Relaxed surfaces of NbOF3 (Imm2)

Miller indices refer to the conventional cell with roughly a = 4.1 Å, b = 8.2 Å, c = 3.9 Å. A slab's termination, or an adsorbate's site, needn't be the most stable one. Unless it was free, the lattice is the bulk crystal's, which may come from another functional.

A (010) slab (12 F, 4 Nb and 4 O atoms), relaxed in r2SCAN+rVV10:
20
Lattice="3.9727 0 0 0 4.0398 0 0 0 30.8195" pbc="T T F"
F 0.078 0 7.592
O 1.973 0 9.411
Nb 3.723 0 9.424
F 3.944 2.02 9.408
F 0.095 0 11.278
F 2.079 2.02 11.563
F 1.978 0 13.415
Nb 1.741 2.02 13.414
O 3.97 2.02 13.415
F 2.078 2.02 15.264
F 0.092 0 15.556
O 1.983 0 17.405
Nb 3.728 0 17.406
F 3.965 2.02 17.404
F 0.092 0 19.257
F 2.081 2.02 19.542
F 1.958 0 21.411
Nb 1.737 2.02 21.395
O 3.959 2.02 21.408
F 2.064 2.02 23.227

A (110) slab (30 F, 10 Nb and 10 O atoms), relaxed in r2SCAN+rVV10 with the first 28 atoms held:
50
Lattice="3.9727 0 0 0 9.1853 0 0 0 32.9207" pbc="T T F"
F 0.093 3.423 12.026
F 2.08 8.015 12.026
O 1.991 1.777 12.832
Nb 3.718 1.777 12.832
O 0.005 6.369 12.832
Nb 1.731 6.369 12.832
F 0.093 0.131 13.638
F 2.08 4.723 13.638
F 3.941 2.665 14.646
F 1.955 7.258 14.646
F 2.08 0.607 15.654
F 0.093 5.2 15.654
O 1.991 3.554 16.46
Nb 3.718 3.554 16.46
O 0.005 8.146 16.46
Nb 1.731 8.146 16.46
F 0.093 1.908 17.266
F 2.08 6.5 17.266
F 3.941 4.442 18.274
F 1.955 9.035 18.274
F 2.08 2.384 19.282
F 0.093 6.976 19.282
O 0.005 0.738 20.088
Nb 1.731 0.738 20.088
O 1.991 5.33 20.088
Nb 3.718 5.33 20.088
F 0.093 3.684 20.895
F 2.08 8.277 20.895
F 0.459 0.35 7.221
F 1.508 6.982 7.414
F 1.505 4.353 7.975
Nb 1.225 5.915 8.889
Nb 0.26 0.591 9.033
O 3.439 5.781 9.027
O 2.463 0.504 9.1
F 0.475 2.422 9.168
F 0.733 7.904 9.652
F 1.676 5.636 10.885
F 0.161 0.823 11.133
F 2.148 1.691 21.788
F 3.662 6.064 22.035
F 2.719 3.796 23.269
F 2.461 0.092 23.752
O 0.477 2.011 23.821
Nb 2.246 1.923 23.887
O 1.453 5.919 23.894
Nb 3.211 5.784 24.031
F 3.492 7.347 24.945
F 3.494 4.718 25.507
F 2.445 2.164 25.699

A (010) slab (18 F, 6 Nb and 6 O atoms), relaxed in r2SCAN+rVV10 with the first 10 atoms held:
30
Lattice="3.9727 0 0 0 4.0398 0 0 0 39.0688" pbc="T T F"
F 0.093 0 15.639
O 1.991 0 17.472
Nb 3.718 0 17.472
F 3.941 2.02 17.472
F 0.093 0 19.305
F 2.08 2.02 19.764
F 1.955 0 21.597
O 0.005 2.02 21.597
Nb 1.731 2.02 21.597
F 2.08 2.02 23.43
F 0.075 0 7.644
O 1.97 0 9.463
Nb 3.721 0 9.476
F 3.941 2.02 9.46
F 0.092 0 11.33
F 2.075 2.02 11.624
F 1.973 0 13.478
Nb 1.737 2.02 13.475
O 3.966 2.02 13.477
F 2.074 2.02 15.325
F 0.087 0 23.744
O 1.979 0 25.592
Nb 3.724 0 25.593
F 3.96 2.02 25.591
F 0.088 0 27.445
F 2.078 2.02 27.739
F 1.954 0 29.608
Nb 1.734 2.02 29.592
O 3.957 2.02 29.605
F 2.061 2.02 31.425
